Relaxed crystal structures

Sc2OsIn (P4/mmm), relaxed in r2SCAN:
{"group": "P4/mmm", "cell": {"a": 3.302, "c": 7.096}, "sites": [["Sc", "2g", 0, 0, 0.2127], ["Os", "1c", 0.5, 0.5, 0], ["In", "1d", 0.5, 0.5, 0.5]]}

LiScIn2 (P4/mmm), relaxed in PBEsol:
{"group": "P4/mmm", "cell": {"a": 3.342, "c": 7.142}, "sites": [["Sc", "1a", 0, 0, 0], ["Li", "1b", 0, 0, 0.5], ["In", "2h", 0.5, 0.5, 0.2758]]}

ScRh2In (P4/mmm), relaxed in r2SCAN:
{"group": "P4/mmm", "cell": {"a": 3.229, "c": 6.309}, "sites": [["Sc", "1a", 0, 0, 0], ["In", "1b", 0, 0, 0.5], ["Rh", "2h", 0.5, 0.5, 0.2477]]}

Sc2Rh3In (P4/mmm), relaxed in r2SCAN:
{"group": "P4/mmm", "cell": {"a": 3.225, "c": 9.5}, "sites": [["In", "1a", 0, 0, 0], ["Rh", "2h", 0.5, 0.5, 0.1692], ["Sc", "2g", 0, 0, 0.3319], ["Rh", "1d", 0.5, 0.5, 0.5]]}

Sc3Ru2In (P4/mmm), relaxed in r2SCAN:
{"group": "P4/mmm", "cell": {"a": 3.278, "c": 10.211}, "sites": [["Sc", "1a", 0, 0, 0], ["Ru", "2h", 0.5, 0.5, 0.1584], ["Sc", "2g", 0, 0, 0.2986], ["In", "1d", 0.5, 0.5, 0.5]]}
